Relaxed structures from a DFT study of atomic O adsorbed on Mo(110) precovered with 8.9 C per nm²

They can include metastable forms and reference structures, such as a clean host or a free molecule. Learned potentials proposed many of the starting structures, and made any amorphous part.

A slab (C10Mo64O), relaxed in rev-vdW-DF2 with the first 32 atoms held:
75
Lattice="10.9074 0 0 -3.6358 10.2836 0 0 0 22.5" pbc="T T F"
Mo 0 0 6
Mo 2.727 0 6
Mo 5.454 0 6
Mo 8.181 0 6
Mo -0.909 2.571 6
Mo 1.818 2.571 6
Mo 4.545 2.571 6
Mo 7.272 2.571 6
Mo -1.818 5.142 6
Mo 0.909 5.142 6
Mo 3.636 5.142 6
Mo 6.363 5.142 6
Mo -2.727 7.713 6
Mo 0 7.713 6
Mo 2.727 7.713 6
Mo 5.454 7.713 6
Mo 0.909 1.285 8.226
Mo 3.636 1.285 8.226
Mo 6.363 1.285 8.226
Mo 9.089 1.285 8.226
Mo 0 3.856 8.226
Mo 2.727 3.856 8.226
Mo 5.454 3.856 8.226
Mo 8.181 3.856 8.226
Mo -0.909 6.427 8.226
Mo 1.818 6.427 8.226
Mo 4.545 6.427 8.226
Mo 7.272 6.427 8.226
Mo -1.818 8.998 8.226
Mo 0.909 8.998 8.226
Mo 3.636 8.998 8.226
Mo 6.363 8.998 8.226
Mo 5.39 0.032 10.37
Mo 1.784 2.514 10.417
Mo 4.531 2.579 10.443
Mo -1.797 5.162 10.36
Mo 0.013 7.718 10.427
Mo 5.496 7.754 10.387
Mo -3.534 10.253 10.355
Mo -0.904 10.276 10.44
Mo 7.231 2.593 10.55
Mo 0.887 5.127 10.521
Mo 3.612 5.127 10.519
Mo 6.342 5.184 10.485
Mo 8.187 7.651 10.481
Mo 8.15 0.007 10.595
Mo 9.939 2.583 10.637
Mo 2.751 7.72 10.563
C 9.796 0.797 11.818
C 2.991 9.364 11.87
Mo 3.548 1.216 12.63
Mo 2.183 3.591 12.624
Mo 5.252 3.751 12.62
Mo 8.179 4.348 12.634
C 6.535 5.51 12.632
Mo -0.766 6.458 12.641
Mo -1.856 8.956 12.644
Mo 6.44 9.121 12.584
Mo 6.202 0.98 12.682
C 0.663 4.965 12.713
Mo 4.879 6.631 12.654
Mo 0.921 8.955 12.655
Mo 2.122 6.45 12.843
C 3.616 5.008 12.913
Mo 0.758 1.275 13.005
C 7.051 2.719 13.014
Mo 8.856 1.756 13.238
Mo 3.695 8.834 13.695
C 2.312 0.201 13.804
Mo 7.536 6.835 13.751
Mo -0.545 3.876 13.924
C 5.653 7.963 14.037
C 2.019 7.996 14.141
C -1.796 5.531 14.175
O -0.436 1.912 14.503

A slab (C10Mo64O), relaxed in rev-vdW-DF2 with the first 32 atoms held:
75
Lattice="10.9074 0 0 -3.6358 10.2836 0 0 0 22.5" pbc="T T F"
Mo 0 0 6
Mo 2.727 0 6
Mo 5.454 0 6
Mo 8.181 0 6
Mo -0.909 2.571 6
Mo 1.818 2.571 6
Mo 4.545 2.571 6
Mo 7.272 2.571 6
Mo -1.818 5.142 6
Mo 0.909 5.142 6
Mo 3.636 5.142 6
Mo 6.363 5.142 6
Mo -2.727 7.713 6
Mo 0 7.713 6
Mo 2.727 7.713 6
Mo 5.454 7.713 6
Mo 0.909 1.285 8.226
Mo 3.636 1.285 8.226
Mo 6.363 1.285 8.226
Mo 9.089 1.285 8.226
Mo 0 3.856 8.226
Mo 2.727 3.856 8.226
Mo 5.454 3.856 8.226
Mo 8.181 3.856 8.226
Mo -0.909 6.427 8.226
Mo 1.818 6.427 8.226
Mo 4.545 6.427 8.226
Mo 7.272 6.427 8.226
Mo -1.818 8.998 8.226
Mo 0.909 8.998 8.226
Mo 3.636 8.998 8.226
Mo 6.363 8.998 8.226
Mo -3.54 10.239 10.345
Mo 5.37 0.077 10.37
Mo 1.788 2.521 10.408
Mo 4.523 2.597 10.391
Mo 9.08 5.127 10.428
Mo 5.485 7.735 10.403
Mo -0.916 10.27 10.425
Mo 7.237 2.557 10.501
Mo 0.88 5.139 10.518
Mo 3.599 5.134 10.505
Mo 6.362 5.132 10.511
Mo 8.161 7.629 10.46
Mo 0.023 7.72 10.456
Mo 8.176 0.024 10.61
Mo 9.962 2.55 10.621
Mo 2.777 7.764 10.618
C 9.87 0.817 11.861
C 2.909 9.55 11.873
Mo 3.619 1.255 12.585
Mo 2.142 3.596 12.635
Mo 5.107 3.722 12.592
Mo -0.865 6.361 12.606
Mo 4.878 6.583 12.642
Mo -1.844 8.9 12.61
Mo 6.491 9.095 12.573
Mo 6.297 1.257 12.675
Mo 8.127 3.974 12.685
C 0.669 4.992 12.721
C 6.484 5.259 12.703
Mo 0.89 9.028 12.694
Mo 2.092 6.494 12.83
C 3.556 5.024 12.903
Mo 0.837 1.236 12.997
Mo 8.903 1.544 13.42
Mo 7.502 6.69 13.619
Mo 3.696 8.898 13.597
C 2.531 0.073 13.738
Mo -0.467 3.891 14.008
C 5.657 7.911 13.96
C -1.896 5.364 14.103
C 2.061 8.076 14.136
O 7.422 0.577 14.29
C -0.389 1.934 14.443

A slab (C10Mo64O), relaxed in rev-vdW-DF2 with the first 32 atoms held:
75
Lattice="10.9074 0 0 -3.6358 10.2836 0 0 0 22.5" pbc="T T F"
Mo 0 0 6
Mo 2.727 0 6
Mo 5.454 0 6
Mo 8.181 0 6
Mo -0.909 2.571 6
Mo 1.818 2.571 6
Mo 4.545 2.571 6
Mo 7.272 2.571 6
Mo -1.818 5.142 6
Mo 0.909 5.142 6
Mo 3.636 5.142 6
Mo 6.363 5.142 6
Mo -2.727 7.713 6
Mo 0 7.713 6
Mo 2.727 7.713 6
Mo 5.454 7.713 6
Mo 0.909 1.285 8.226
Mo 3.636 1.285 8.226
Mo 6.363 1.285 8.226
Mo 9.089 1.285 8.226
Mo 0 3.856 8.226
Mo 2.727 3.856 8.226
Mo 5.454 3.856 8.226
Mo 8.181 3.856 8.226
Mo -0.909 6.427 8.226
Mo 1.818 6.427 8.226
Mo 4.545 6.427 8.226
Mo 7.272 6.427 8.226
Mo -1.818 8.998 8.226
Mo 0.909 8.998 8.226
Mo 3.636 8.998 8.226
Mo 6.363 8.998 8.226
Mo -3.538 10.238 10.344
Mo 5.384 0.033 10.352
Mo 1.783 2.515 10.414
Mo -1.793 5.149 10.381
Mo 0.01 7.711 10.424
Mo 5.51 7.748 10.379
Mo 4.517 2.573 10.459
Mo 7.228 2.587 10.534
Mo 0.888 5.133 10.521
Mo 3.614 5.125 10.512
Mo 6.359 5.168 10.49
Mo 8.198 7.657 10.506
Mo -0.902 10.27 10.466
Mo 9.927 2.573 10.577
Mo 2.754 7.712 10.56
Mo 4.505 10.28 10.616
C 9.81 0.817 11.808
C 2.999 9.372 11.858
Mo 2.226 3.61 12.613
Mo 5.263 3.738 12.632
C 6.582 5.488 12.606
Mo -0.765 6.465 12.626
Mo 4.916 6.622 12.634
Mo 1.002 8.897 12.639
Mo 6.464 9.129 12.595
Mo 6.118 0.991 12.662
Mo 3.527 1.173 12.67
Mo 8.213 4.27 12.685
C 0.723 4.996 12.713
Mo -1.82 8.968 12.683
Mo 0.713 1.342 12.926
C 3.655 5.012 12.948
Mo 2.176 6.447 12.868
C 7.023 2.694 13.086
Mo 8.812 1.622 13.285
Mo 7.55 6.845 13.708
Mo 3.755 8.889 13.673
O 2.169 0.274 13.851
Mo -0.455 3.972 14.009
C 5.674 7.95 14.026
C -1.799 5.547 14.181
C 2.093 8.025 14.152
C -0.524 1.992 14.384
